Relaxed structures from a DFT study of B2H6 adsorbed on 4H-SiC(0001), with one OH on each top Si atom

They can include metastable forms and reference structures, such as a clean host or a free molecule. Learned potentials proposed many of the starting structures, and made any amorphous part.

A slab (B2C48H30O12Si48), relaxed in r2SCAN+rVV10 with the first 36 atoms held:
140
Lattice="10.6518 0 0 -5.3259 9.2248 0 0 0 32" pbc="T T F"
H 0 0 5
H 5.326 0 5
H 2.663 1.538 5
H 7.989 1.538 5
H 0 3.075 5
H 5.326 3.075 5
H -2.663 4.613 5
H 2.663 4.613 5
H 0 6.15 5
H 5.326 6.15 5
H -2.663 7.688 5
H 2.663 7.688 5
C 0 0 6.098
C 5.326 0 6.098
C 2.663 1.537 6.098
C 7.989 1.537 6.098
C 0 3.075 6.098
C 5.326 3.075 6.098
C -2.663 4.612 6.098
C 2.663 4.612 6.098
C 0 6.15 6.098
C 5.326 6.15 6.098
C -2.663 7.687 6.098
C 2.663 7.687 6.098
Si 3.551 0 6.729
Si 8.877 0 6.729
Si 0.888 1.537 6.729
Si 6.213 1.537 6.729
Si -1.775 3.075 6.729
Si 3.551 3.075 6.729
Si 0.888 4.612 6.729
Si 6.213 4.612 6.729
Si -1.775 6.15 6.729
Si 3.551 6.15 6.729
Si -4.438 7.687 6.729
Si 0.888 7.687 6.729
C 3.551 0.001 8.617
C 8.877 0.001 8.616
C 0.888 1.536 8.617
C 6.214 1.536 8.617
C -1.775 3.076 8.617
C 3.551 3.076 8.616
C 0.888 4.611 8.617
C 6.214 4.611 8.617
C -1.775 6.151 8.617
C 3.551 6.151 8.617
C -4.438 7.686 8.617
C 0.888 7.686 8.617
Si 2.663 1.539 9.246
Si 7.989 1.539 9.246
Si 0 3.073 9.246
Si 5.326 3.073 9.246
Si -2.663 4.614 9.246
Si 2.663 4.614 9.246
Si 0 6.148 9.246
Si 5.326 6.148 9.246
Si -2.662 7.689 9.246
Si 2.663 7.689 9.246
Si -5.326 9.223 9.246
Si 0 9.223 9.246
C 2.663 1.542 11.129
C 7.99 1.541 11.128
C 0 3.071 11.13
C 5.326 3.07 11.128
C -2.663 4.617 11.129
C 2.663 4.617 11.129
C 0 6.145 11.13
C 5.326 6.145 11.128
C -2.662 7.692 11.13
C 2.664 7.692 11.128
C 0 9.22 11.13
C 5.326 9.22 11.129
Si 1.776 0.007 11.763
Si 7.102 0.006 11.764
Si 4.439 1.531 11.764
Si 9.765 1.531 11.764
Si 1.776 3.082 11.765
Si 7.101 3.08 11.762
Si -0.887 4.606 11.764
Si 4.439 4.606 11.763
Si -3.551 6.156 11.763
Si 1.777 6.156 11.763
Si -0.887 7.681 11.766
Si 4.439 7.681 11.764
C 1.781 0.018 13.653
C 7.107 0.016 13.655
C 4.444 1.519 13.657
C 9.77 1.52 13.656
C 1.781 3.092 13.657
C 7.106 3.09 13.653
C -0.883 4.596 13.658
C 4.445 4.595 13.654
C -3.545 6.166 13.654
C 1.782 6.167 13.653
C -0.881 7.669 13.661
C 4.445 7.67 13.655
Si 2.675 1.557 14.265
Si 8.001 1.556 14.265
Si 0.012 3.055 14.266
Si 5.338 3.055 14.263
Si -2.653 4.63 14.261
Si 2.677 4.633 14.264
Si 0.015 6.128 14.265
Si 5.339 6.129 14.265
Si -2.653 7.707 14.263
Si 2.676 7.707 14.264
Si -5.313 9.205 14.263
Si 0.013 9.205 14.267
O 2.781 1.632 15.913
O 8.109 1.63 15.912
O 0.11 2.987 15.915
O 5.446 2.983 15.912
O -2.566 4.697 15.911
O 2.785 4.71 15.912
O 0.137 6.046 15.912
O 5.442 6.049 15.913
O -2.571 7.797 15.912
O 2.781 7.781 15.912
O -5.204 9.131 15.911
O 0.132 9.134 15.914
H 1.986 1.996 16.331
H 7.31 1.986 16.331
H -0.687 2.619 16.329
H 4.647 2.624 16.329
H 7.255 4.995 16.315
H 1.993 5.091 16.323
H -0.606 5.595 16.34
H 4.64 5.688 16.323
H 1.985 8.148 16.327
H -3.368 8.192 16.304
H 4.652 8.766 16.329
H -0.66 8.788 16.353
H -2.094 6.439 17.865
H -0.912 4.95 18.613
H -0.776 7.838 18.559
B -1.901 5.576 18.831
B -1.82 7.319 18.799
H -2.799 7.958 19.018
H 7.717 5.037 19.071
H -1.651 6.452 19.779

A slab (B2C48H30O12Si48), relaxed in r2SCAN+rVV10 with the first 36 atoms held:
140
Lattice="10.6518 0 0 -5.3259 9.2248 0 0 0 32" pbc="T T F"
H 0 0 5
H 5.326 0 5
H 2.663 1.538 5
H 7.989 1.538 5
H 0 3.075 5
H 5.326 3.075 5
H -2.663 4.613 5
H 2.663 4.613 5
H 0 6.15 5
H 5.326 6.15 5
H -2.663 7.688 5
H 2.663 7.688 5
C 0 0 6.098
C 5.326 0 6.098
C 2.663 1.537 6.098
C 7.989 1.537 6.098
C 0 3.075 6.098
C 5.326 3.075 6.098
C -2.663 4.612 6.098
C 2.663 4.612 6.098
C 0 6.15 6.098
C 5.326 6.15 6.098
C -2.663 7.687 6.098
C 2.663 7.687 6.098
Si 3.551 0 6.729
Si 8.877 0 6.729
Si 0.888 1.537 6.729
Si 6.213 1.537 6.729
Si -1.775 3.075 6.729
Si 3.551 3.075 6.729
Si 0.888 4.612 6.729
Si 6.213 4.612 6.729
Si -1.775 6.15 6.729
Si 3.551 6.15 6.729
Si -4.438 7.687 6.729
Si 0.888 7.687 6.729
C 3.551 0.001 8.617
C 8.877 0.001 8.617
C 0.888 1.536 8.617
C 6.214 1.536 8.617
C -1.775 3.076 8.617
C 3.551 3.076 8.617
C 0.888 4.611 8.617
C 6.214 4.611 8.617
C -1.775 6.151 8.617
C 3.551 6.151 8.617
C -4.438 7.686 8.617
C 0.888 7.686 8.617
Si 2.663 1.539 9.246
Si 7.989 1.539 9.246
Si 0 3.073 9.246
Si 5.326 3.073 9.246
Si -2.663 4.614 9.246
Si 2.663 4.614 9.246
Si 0 6.148 9.246
Si 5.326 6.148 9.246
Si -2.663 7.689 9.246
Si 2.663 7.689 9.247
Si -5.325 9.223 9.246
Si 0.001 9.223 9.247
C 2.664 1.542 11.129
C 7.989 1.541 11.13
C 0 3.07 11.13
C 5.326 3.071 11.129
C -2.662 4.617 11.128
C 2.663 4.616 11.129
C 0 6.145 11.129
C 5.326 6.146 11.13
C -2.663 7.692 11.129
C 2.663 7.692 11.13
C 0.001 9.22 11.13
C 5.327 9.22 11.129
Si 1.776 0.006 11.765
Si 7.102 0.006 11.767
Si 4.439 1.531 11.765
Si 9.765 1.531 11.765
Si 1.776 3.081 11.764
Si 7.101 3.082 11.762
Si -0.887 4.606 11.764
Si 4.439 4.606 11.764
Si -3.55 6.156 11.764
Si 1.776 6.155 11.763
Si -0.887 7.681 11.764
Si 4.439 7.681 11.764
C 1.781 0.017 13.657
C 7.108 0.016 13.662
C 4.445 1.521 13.656
C 9.77 1.52 13.657
C 1.781 3.091 13.655
C 7.107 3.093 13.651
C -0.882 4.595 13.657
C 4.444 4.596 13.657
C -3.545 6.167 13.655
C 1.781 6.164 13.653
C -0.882 7.67 13.655
C 4.445 7.671 13.656
Si 2.676 1.557 14.266
Si 8.001 1.56 14.262
Si 0.013 3.055 14.267
Si 5.339 3.056 14.263
Si -2.651 4.633 14.264
Si 2.675 4.63 14.265
Si 0.013 6.13 14.263
Si 5.339 6.131 14.265
Si -2.651 7.707 14.265
Si 2.676 7.701 14.263
Si -5.314 9.206 14.267
Si 0.011 9.205 14.269
O 2.783 1.629 15.914
O 8.087 1.668 15.913
O 0.122 2.984 15.915
O 5.455 2.981 15.912
O -2.555 4.707 15.913
O 2.779 4.697 15.913
O 0.13 6.062 15.912
O 5.449 6.057 15.913
O -2.546 7.78 15.913
O 2.798 7.75 15.909
O -5.207 9.136 15.915
O 0.097 9.129 15.917
H 1.986 1.991 16.331
H 7.322 2.141 16.282
H -0.673 2.624 16.336
H 4.667 2.605 16.335
H 1.973 5.037 16.331
H 7.302 5.087 16.32
H -0.671 5.723 16.34
H 4.645 5.712 16.332
H -3.342 8.145 16.329
H -0.709 8.771 16.322
H 4.653 8.778 16.346
H 1.965 7.946 16.363
H 7.174 0.437 17.86
H 1.118 7.888 18.548
H 3.706 9.178 18.556
B 8.068 0.603 18.806
B 1.179 9.049 18.805
H 5.53 0.455 19.061
H 8.146 1.762 19.061
H 7.389 0.004 19.763

A slab (B2C48H30O12Si48), relaxed in r2SCAN+rVV10 with the first 36 atoms held:
140
Lattice="10.6518 0 0 -5.3259 9.2248 0 0 0 32" pbc="T T F"
H 0 0 5
H 5.326 0 5
H 2.663 1.538 5
H 7.989 1.538 5
H 0 3.075 5
H 5.326 3.075 5
H -2.663 4.613 5
H 2.663 4.613 5
H 0 6.15 5
H 5.326 6.15 5
H -2.663 7.688 5
H 2.663 7.688 5
C 0 0 6.098
C 5.326 0 6.098
C 2.663 1.537 6.098
C 7.989 1.537 6.098
C 0 3.075 6.098
C 5.326 3.075 6.098
C -2.663 4.612 6.098
C 2.663 4.612 6.098
C 0 6.15 6.098
C 5.326 6.15 6.098
C -2.663 7.687 6.098
C 2.663 7.687 6.098
Si 3.551 0 6.729
Si 8.877 0 6.729
Si 0.888 1.537 6.729
Si 6.213 1.537 6.729
Si -1.775 3.075 6.729
Si 3.551 3.075 6.729
Si 0.888 4.612 6.729
Si 6.213 4.612 6.729
Si -1.775 6.15 6.729
Si 3.551 6.15 6.729
Si -4.438 7.687 6.729
Si 0.888 7.687 6.729
C 3.551 0.001 8.617
C 8.877 0.001 8.617
C 0.888 1.536 8.617
C 6.214 1.536 8.617
C -1.775 3.076 8.617
C 3.551 3.076 8.617
C 0.888 4.611 8.616
C 6.214 4.611 8.617
C -1.775 6.151 8.617
C 3.551 6.151 8.617
C -4.438 7.686 8.617
C 0.888 7.686 8.617
Si 2.663 1.539 9.246
Si 7.989 1.539 9.246
Si 0 3.073 9.246
Si 5.326 3.073 9.246
Si -2.663 4.614 9.247
Si 2.663 4.614 9.246
Si 0 6.148 9.246
Si 5.327 6.148 9.246
Si -2.663 7.689 9.247
Si 2.663 7.689 9.246
Si -5.326 9.223 9.246
Si 0 9.223 9.246
C 2.663 1.542 11.13
C 7.989 1.542 11.129
C 0 3.071 11.129
C 5.326 3.07 11.129
C -2.663 4.617 11.13
C 2.663 4.617 11.129
C 0.001 6.145 11.129
C 5.327 6.145 11.13
C -2.663 7.692 11.13
C 2.663 7.692 11.129
C 0 9.22 11.129
C 5.326 9.22 11.129
Si 1.775 0.006 11.765
Si 7.102 0.007 11.763
Si 4.438 1.531 11.765
Si 9.764 1.532 11.763
Si 1.776 3.081 11.764
Si 7.101 3.082 11.765
Si -0.887 4.606 11.764
Si 4.438 4.605 11.763
Si -3.55 6.156 11.767
Si 1.776 6.156 11.764
Si -0.887 7.681 11.763
Si 4.438 7.681 11.763
C 1.78 0.017 13.658
C 7.107 0.017 13.654
C 4.443 1.52 13.657
C 9.769 1.522 13.653
C 1.781 3.092 13.656
C 7.107 3.092 13.657
C -0.882 4.596 13.655
C 4.444 4.594 13.653
C -3.545 6.168 13.662
C 1.782 6.167 13.656
C -0.881 7.67 13.653
C 4.444 7.67 13.654
Si 2.674 1.557 14.267
Si 8.001 1.557 14.264
Si 0.012 3.056 14.265
Si 5.338 3.055 14.265
Si -2.65 4.632 14.268
Si 2.676 4.632 14.263
Si 0.013 6.13 14.265
Si 5.336 6.129 14.263
Si -2.648 7.709 14.266
Si 2.675 7.708 14.265
Si -5.316 9.207 14.261
Si 0.013 9.204 14.264
O 2.773 1.625 15.916
O 8.109 1.628 15.912
O 0.12 2.981 15.913
O 5.444 2.98 15.913
O -2.53 4.702 15.915
O 2.785 4.706 15.912
O 5.415 6.039 15.912
O 0.118 6.056 15.913
O -2.527 7.792 15.913
O 2.779 7.788 15.913
O -5.23 9.139 15.912
O 0.121 9.126 15.912
H 1.976 1.994 16.329
H 7.31 1.987 16.33
H -0.679 2.625 16.331
H 4.648 2.616 16.331
H 1.989 5.072 16.33
H 4.616 5.644 16.301
H -0.679 5.689 16.327
H 1.977 8.149 16.324
H -3.267 8.246 16.341
H -0.672 8.746 16.323
H 4.591 8.84 16.315
H 7.33 5.045 16.356
H 5.894 7.371 17.865
H -3.446 5.97 18.553
H -3.576 8.862 18.596
B 6.167 6.494 18.803
B -4.562 8.237 18.829
H 5.186 5.862 19.032
H 5.058 8.775 19.077
H 6.354 7.364 19.775

A slab (B2C48H30O12Si48), relaxed in r2SCAN+rVV10 with the first 36 atoms held:
140
Lattice="10.6518 0 0 -5.3259 9.2248 0 0 0 32" pbc="T T F"
H 0 0 5
H 5.326 0 5
H 2.663 1.538 5
H 7.989 1.538 5
H 0 3.075 5
H 5.326 3.075 5
H -2.663 4.613 5
H 2.663 4.613 5
H 0 6.15 5
H 5.326 6.15 5
H -2.663 7.688 5
H 2.663 7.688 5
C 0 0 6.098
C 5.326 0 6.098
C 2.663 1.537 6.098
C 7.989 1.537 6.098
C 0 3.075 6.098
C 5.326 3.075 6.098
C -2.663 4.612 6.098
C 2.663 4.612 6.098
C 0 6.15 6.098
C 5.326 6.15 6.098
C -2.663 7.687 6.098
C 2.663 7.687 6.098
Si 3.551 0 6.729
Si 8.877 0 6.729
Si 0.888 1.537 6.729
Si 6.213 1.537 6.729
Si -1.775 3.075 6.729
Si 3.551 3.075 6.729
Si 0.888 4.612 6.729
Si 6.213 4.612 6.729
Si -1.775 6.15 6.729
Si 3.551 6.15 6.729
Si -4.438 7.687 6.729
Si 0.888 7.687 6.729
C 3.551 0.001 8.617
C 8.877 0.001 8.617
C 0.888 1.536 8.617
C 6.214 1.536 8.617
C -1.775 3.076 8.617
C 3.551 3.076 8.617
C 0.888 4.611 8.617
C 6.214 4.611 8.617
C -1.775 6.151 8.617
C 3.551 6.151 8.617
C -4.438 7.686 8.617
C 0.888 7.686 8.617
Si 2.663 1.539 9.246
Si 7.989 1.539 9.246
Si 0 3.073 9.246
Si 5.326 3.073 9.246
Si -2.663 4.614 9.246
Si 2.663 4.614 9.247
Si 0 6.148 9.246
Si 5.326 6.148 9.246
Si -2.663 7.689 9.246
Si 2.663 7.689 9.247
Si -5.325 9.223 9.246
Si 0 9.223 9.247
C 2.663 1.542 11.13
C 7.989 1.541 11.129
C 0 3.07 11.13
C 5.326 3.07 11.129
C -2.662 4.617 11.129
C 2.663 4.617 11.13
C 0.001 6.144 11.129
C 5.326 6.145 11.13
C -2.663 7.692 11.129
C 2.663 7.692 11.13
C 0.001 9.22 11.13
C 5.327 9.22 11.129
Si 1.776 0.006 11.765
Si 7.102 0.006 11.765
Si 4.439 1.531 11.765
Si 9.765 1.53 11.764
Si 1.776 3.081 11.765
Si 7.102 3.082 11.762
Si -0.887 4.605 11.764
Si 4.439 4.605 11.765
Si -3.55 6.156 11.764
Si 1.776 6.156 11.765
Si -0.887 7.68 11.763
Si 4.439 7.681 11.765
C 1.781 0.017 13.657
C 7.107 0.017 13.66
C 4.444 1.52 13.657
C 9.77 1.519 13.655
C 1.781 3.091 13.657
C 7.107 3.093 13.652
C -0.882 4.595 13.657
C 4.444 4.595 13.657
C -3.545 6.167 13.656
C 1.781 6.166 13.657
C -0.882 7.669 13.653
C 4.444 7.67 13.657
Si 2.675 1.557 14.268
Si 8.001 1.56 14.262
Si 0.013 3.054 14.267
Si 5.339 3.054 14.265
Si -2.651 4.632 14.264
Si 2.676 4.631 14.267
Si 0.012 6.129 14.264
Si 5.338 6.13 14.266
Si -2.65 7.706 14.264
Si 2.676 7.706 14.266
Si -5.314 9.205 14.267
Si 0.01 9.203 14.262
O 2.783 1.63 15.914
O 8.094 1.658 15.912
O 0.119 2.981 15.914
O 5.458 2.98 15.913
O -2.555 4.701 15.913
O 2.782 4.705 15.915
O 0.119 6.057 15.913
O 5.445 6.055 15.914
O -2.541 7.779 15.912
O 2.787 7.779 15.915
O -5.21 9.133 15.915
O 0.094 9.113 15.912
H 1.988 1.993 16.333
H 7.355 2.161 16.291
H -0.674 2.609 16.331
H 4.674 2.608 16.347
H 1.981 5.06 16.331
H 7.303 5.079 16.323
H -0.677 5.695 16.332
H 4.646 5.695 16.33
H -3.334 8.149 16.331
H 1.971 8.086 16.339
H -0.706 8.728 16.307
H 4.647 8.768 16.334
H 6.56 0.782 17.906
H 4.793 1.514 18.617
B 5.622 0.685 18.817
H 7.568 2.319 18.788
B 7.296 1.168 18.92
H 0.006 8.763 18.949
H 8.135 0.348 19.119
H 6.365 1.054 19.841
